Relaxed point defects in Zn2Si2AsP3 (C2)

Each is one defect in a periodic cell, named by the atoms that it adds and removes. Nearby atoms may have rearranged, and its site needn't be the most stable one. Unless it was free, the lattice is the bulk crystal's, which may come from another functional.

One interstitial As atom (As7P18Si12Zn12, charge -2, atomic moments summing to 0.4 μB), loosely relaxed in r2SCAN:
49
Lattice="3.463 -8.1354 4.8492 3.463 8.1354 4.8492 -4.9424 0 9.6978" pbc="T T T"
As 0.198 0.343 2.907
P 2.013 2.175 3.49
As 3.375 -1.183 4.784
As 3.415 4.083 4.785
Zn -0.553 0.542 5.076
Zn 1.615 -2.742 5.445
Zn 1.267 2.457 5.647
P -0.188 -1.402 6.248
Si 4.062 5.48 6.56
Si 4.034 -5.418 6.696
Si 3.979 0.074 6.668
P 2.203 6.638 7.063
P 2.236 -4.168 7.246
P 2.218 1.255 7.367
Si 0.437 -5.384 7.82
Si 0.433 5.513 7.827
Si 0.391 0.048 7.87
P 4.609 -1.361 8.3
P 4.599 4.146 8.325
P -1.351 1.402 8.387
Zn 2.836 -2.748 9.027
Zn -3.132 -0.017 9.03
Zn 2.857 2.742 9.075
As 1.016 -1.282 9.696
As 0.974 4.17 9.684
As 0.772 -6.573 9.806
Zn -0.845 -2.757 10.245
Zn 5.059 -0.032 10.175
Zn -0.907 2.712 10.33
P -2.587 -1.351 10.898
P 3.22 -3.996 11.02
P 3.343 1.381 10.957
Si 1.595 0.081 11.5
Si 1.463 -5.286 11.605
Si 1.514 5.449 11.574
P -0.232 1.226 12.047
P -0.298 -4.025 12.135
P -0.274 6.701 12.095
Si -2.065 -5.318 12.622
Si -2.192 0.112 12.615
Si -2.057 5.428 12.606
P 2.176 -1.266 13.207
P 2.125 4.034 13.226
Zn 0.337 2.625 13.825
Zn 0.327 -2.565 13.861
As -1.51 -6.651 14.452
Zn 2.505 -0.045 15.185
P 0.757 -3.943 15.679
P 0.76 1.401 15.807

Zn in place of one P atom (As6P17Si12Zn13, charge +3), relaxed in r2SCAN:
48
Lattice="3.463 -8.1354 4.8492 3.463 8.1354 4.8492 -4.9424 0 9.6978" pbc="T T T"
P 1.16 -4.065 3.576
P 1.179 1.396 3.565
Zn -0.629 -0.011 4.181
As 3.483 -6.66 4.879
As 3.444 4.177 4.862
Zn 1.537 -2.502 5.249
Zn 1.625 2.685 5.475
P -0.185 -1.302 6.171
Si 4.268 -5.394 6.657
Si 4.033 0.094 6.703
Si 4.028 5.475 6.723
Zn 2.227 -4.153 7.274
P 2.227 1.315 7.272
P 2.227 6.711 7.272
Si 0.423 0.093 7.841
Si 0.427 5.478 7.825
Si 0.189 -5.397 7.889
P 4.641 -1.292 8.378
P -1.341 1.413 8.394
Zn -3.068 -0.039 9.084
Zn 2.832 2.68 9.071
Zn 2.916 -2.493 9.298
As 0.984 -6.665 9.666
As 0.909 -1.255 9.689
As 1.014 4.173 9.679
Zn -0.901 -2.747 10.345
Zn -0.78 2.667 10.295
Zn 5.088 -0.003 10.366
P 3.295 -4.059 10.968
P -2.652 -1.314 11.008
P 3.272 1.391 10.986
P -2.517 4.157 10.967
Si 1.529 -5.356 11.539
Si 1.517 5.497 11.538
Si 1.53 0.043 11.555
P -0.244 -4.106 12.12
P -0.247 1.309 12.121
P -0.243 6.77 12.122
Si -2.012 -5.359 12.702
Si -2.023 0.045 12.685
Si -2.006 5.503 12.707
P 2.161 -1.311 13.235
P 2.029 4.152 13.277
Zn 0.412 -2.745 13.897
Zn 0.293 2.668 13.946
As -1.406 -1.256 14.553
Zn 2.583 -0.038 15.159
P 0.853 1.411 15.845
